Relaxed crystal structures

KReO4 (I41/a), relaxed in r2SCAN:
{"group": "I4_1/a", "origin": 2, "cell": {"a": 5.698, "c": 12.508}, "sites": [["K", "4b", 0, 0.25, 0.625], ["Re", "4a", 0, 0.25, 0.125], ["O", "16f", 0.1243, 0.0334, 0.2037]]}

KNaRe2O8 (I-4), relaxed in r2SCAN:
{"group": "I-4", "cell": {"a": 5.548, "c": 12.071}, "sites": [["Re", "2a", 0, 0, 0], ["Re", "2c", 0, 0.5, 0.25], ["Na", "2b", 0, 0, 0.5], ["K", "2d", 0, 0.5, 0.75], ["O", "8g", 0.2179, 0.8614, 0.0804], ["O", "8g", 0.7736, 0.6198, 0.1678]]}

NaReO4 (I41/amd), relaxed in r2SCAN:
{"group": "I4_1/amd", "origin": 2, "cell": {"a": 7.347, "c": 6.832}, "sites": [["Na", "4a", 0, 0.75, 0.125], ["Re", "4b", 0, 0.25, 0.375], ["O", "16h", 0, 0.4406, 0.2268]]}

NaReO4 (P4/nbm), relaxed in r2SCAN:
{"group": "P4/nbm", "origin": 2, "cell": {"a": 5.914, "c": 4.784}, "sites": [["Na", "2a", 0.25, 0.25, 0], ["Re", "2d", 0.75, 0.25, 0.5], ["O", "8m", 0.0869, 0.9131, 0.2762]]}

AgReO4 (I41/a), relaxed in r2SCAN:
{"group": "I4_1/a", "origin": 2, "cell": {"a": 5.366, "c": 11.586}, "sites": [["Ag", "4b", 0, 0.25, 0.625], ["Re", "4a", 0, 0.25, 0.125], ["O", "16f", 0.1359, 0.0199, 0.2097]]}
